Relaxed structures: Fd-3m LaNi2(111) on Fm-3m Cu(111)

1 cell of LaNi2(111) on 4 of Cu(111), with [1-10] along [10-1]; the film is strained by −1.9% and −1.9% in the plane and +2.2% along its normal. The learned potential PET-MAD placed the film on the substrate, for up to three pairs of terminations. DFT then relaxed up to 6 Å on each side of the interface, with the rest of the substrate held and the rest of the film rigid, and the same atoms of each slab alone.

The interface (24 Cu, 6 La and 12 Ni atoms), relaxed in r2SCAN+rVV10:
42
Lattice="5.0479 0 0 -2.5239 4.3716 0 0 0 38.4" pbc="T T F"
Cu 1.262 0.724 7.006
Cu 3.787 0.724 7.006
Cu 0.001 2.909 7.006
Cu 2.525 2.909 7.006
Cu 0 1.452 9.034
Cu 2.524 1.452 9.034
Cu -1.262 3.638 9.034
Cu 1.262 3.638 9.034
Cu 0.005 0.002 11.067
Cu 2.529 0.002 11.067
Cu -1.257 2.188 11.067
Cu 1.267 2.188 11.067
Cu 1.27 0.731 13.089
Cu 3.793 0.723 13.122
Cu 0.014 2.922 13.122
Cu 2.524 2.922 13.124
Cu 0.048 1.439 15.133
Cu 2.516 1.436 15.135
Cu -1.24 3.673 15.137
Cu 1.287 3.639 15.279
Cu -1.245 2.184 16.972
Cu 0.036 0.007 17.357
Cu 2.533 0.006 17.364
Cu 1.284 2.169 17.353
Ni 1.285 0.742 19.452
La -1.232 2.199 19.638
Ni 0.015 0.009 21.414
Ni 2.567 0.008 21.416
Ni 1.289 2.216 21.413
La -1.235 2.206 22.888
Ni 1.295 3.658 23.533
La 1.301 0.742 24.044
Ni 3.821 0.744 25.642
Ni 0.038 2.923 25.645
Ni 2.554 2.931 25.639
La 1.302 0.736 27.219
Ni -1.221 2.196 27.741
La 1.306 3.651 28.323
Ni 0.032 1.478 29.9
Ni 2.58 1.479 29.902
Ni -1.215 3.642 29.898
La 1.301 3.673 31.46

The strained slab of Fd-3m LaNi2(111) alone (6 La and 12 Ni atoms), relaxed in r2SCAN+rVV10:
18
Lattice="5.0479 0 0 -2.5239 4.3716 0 0 0 25.6" pbc="T T F"
La -1.27 2.236 6.702
Ni 1.263 0.764 6.904
Ni 2.563 0.014 8.714
Ni 5.027 0.013 8.715
Ni 1.273 2.251 8.715
La -1.243 2.21 10.138
Ni 1.284 3.666 10.837
La 1.291 0.747 11.361
Ni 3.81 0.754 12.944
Ni 0.026 2.934 12.947
Ni 2.543 2.941 12.941
La 1.29 0.746 14.52
Ni -1.232 2.207 15.043
La 1.295 3.661 15.625
Ni 0.021 1.488 17.202
Ni 2.569 1.489 17.203
Ni -1.226 3.652 17.2
La 1.289 3.684 18.762

The interface (24 Cu, 6 La and 12 Ni atoms), relaxed in r2SCAN+rVV10:
42
Lattice="5.0479 0 0 -2.5239 4.3716 0 0 0 38.4" pbc="T T F"
Cu 1.262 0.724 6.838
Cu 3.787 0.724 6.838
Cu 0.001 2.909 6.838
Cu 2.525 2.909 6.838
Cu 0 1.452 8.866
Cu 2.524 1.452 8.866
Cu -1.262 3.638 8.866
Cu 1.262 3.638 8.866
Cu 0.005 0.002 10.898
Cu 2.529 0.002 10.898
Cu -1.257 2.188 10.898
Cu 1.267 2.188 10.898
Cu 1.272 0.73 12.946
Cu 3.789 0.731 12.947
Cu 0.01 2.916 12.928
Cu 2.531 2.911 12.949
Cu 2.549 1.444 15.035
Cu 0.025 1.468 14.966
Cu -1.218 3.62 14.973
Cu 1.274 3.623 14.981
Cu -2.477 4.368 16.88
Cu -1.221 2.165 17.102
Cu 1.294 2.161 17.094
Cu 0.036 4.347 17.104
La 2.375 4.001 19.553
Ni 1.206 2.118 21.363
Ni 3.739 2.123 21.356
Ni -0.059 4.324 21.376
La 5.015 0.021 22.799
Ni 2.494 1.474 23.465
La -0.025 2.934 24.021
Ni 1.231 0.747 25.581
Ni 3.748 0.755 25.576
Ni 2.49 2.939 25.579
La -0.028 2.93 27.171
Ni 5.018 0.019 27.658
La 2.498 1.472 28.338
Ni -0.028 1.436 29.791
Ni -1.329 3.682 29.789
Ni 1.269 3.683 29.786
Ni -0.025 2.944 31.595
La 2.495 1.481 31.684

The strained slab of Fd-3m LaNi2(111) alone (6 La and 12 Ni atoms), relaxed in r2SCAN+rVV10:
18
Lattice="5.0479 0 0 -2.5239 4.3716 0 0 0 25.6" pbc="T T F"
La 4.41 0.271 6.785
Ni 2.378 0.063 8.393
Ni 1.148 2.228 8.407
Ni 3.651 2.265 8.392
La 5.036 0.017 9.945
Ni 2.509 1.478 10.543
La 0.003 2.927 11.11
Ni 1.25 0.754 12.674
Ni 3.767 0.762 12.668
Ni 2.51 2.946 12.671
La -0.008 2.936 14.264
Ni -0.01 0.026 14.751
La 2.518 1.479 15.431
Ni -0.008 1.443 16.884
Ni -1.31 3.689 16.881
Ni 1.288 3.69 16.879
Ni -0.005 2.95 18.688
La 2.515 1.488 18.777
